Relaxed crystal structures

Mg2CuAg (P4/mmm), relaxed in r2SCAN:
{"group": "P4/mmm", "cell": {"a": 3.187, "c": 6.54}, "sites": [["Mg", "2g", 0, 0, 0.2329], ["Cu", "1c", 0.5, 0.5, 0], ["Ag", "1d", 0.5, 0.5, 0.5]]}

PrCu4Ag (F-43m), relaxed in r2SCAN:
{"group": "F-43m", "cell": {"a": 7.215}, "sites": [["Pr", "4a", 0, 0, 0], ["Cu", "16e", 0.6228, 0.6228, 0.6228], ["Ag", "4c", 0.25, 0.25, 0.25]]}

Lu2Cu2Ag (P4/mbm), relaxed in r2SCAN:
{"group": "P4/mbm", "cell": {"a": 7.256, "c": 3.605}, "sites": [["Lu", "4h", 0.176, 0.676, 0.5], ["Cu", "4g", 0.3798, 0.8798, 0], ["Ag", "2a", 0, 0, 0]]}

Y6Cu2Ag (Immm), relaxed in r2SCAN:
{"group": "Immm", "cell": {"a": 9.579, "b": 9.747, "c": 9.967}, "sites": [["Y", "8l", 0, 0.3099, 0.2431], ["Y", "8m", 0.1955, 0, 0.1742], ["Y", "8n", 0.2777, 0.3208, 0], ["Cu", "4g", 0, 0.1472, 0], ["Cu", "4i", 0, 0, 0.3812], ["Ag", "2b", 0, 0.5, 0.5], ["Ag", "2d", 0.5, 0, 0.5]]}

Y2CuAg (P4/mmm), relaxed in r2SCAN:
{"group": "P4/mmm", "cell": {"a": 3.531, "c": 7.147}, "sites": [["Y", "2g", 0, 0, 0.2363], ["Cu", "1c", 0.5, 0.5, 0], ["Ag", "1d", 0.5, 0.5, 0.5]]}
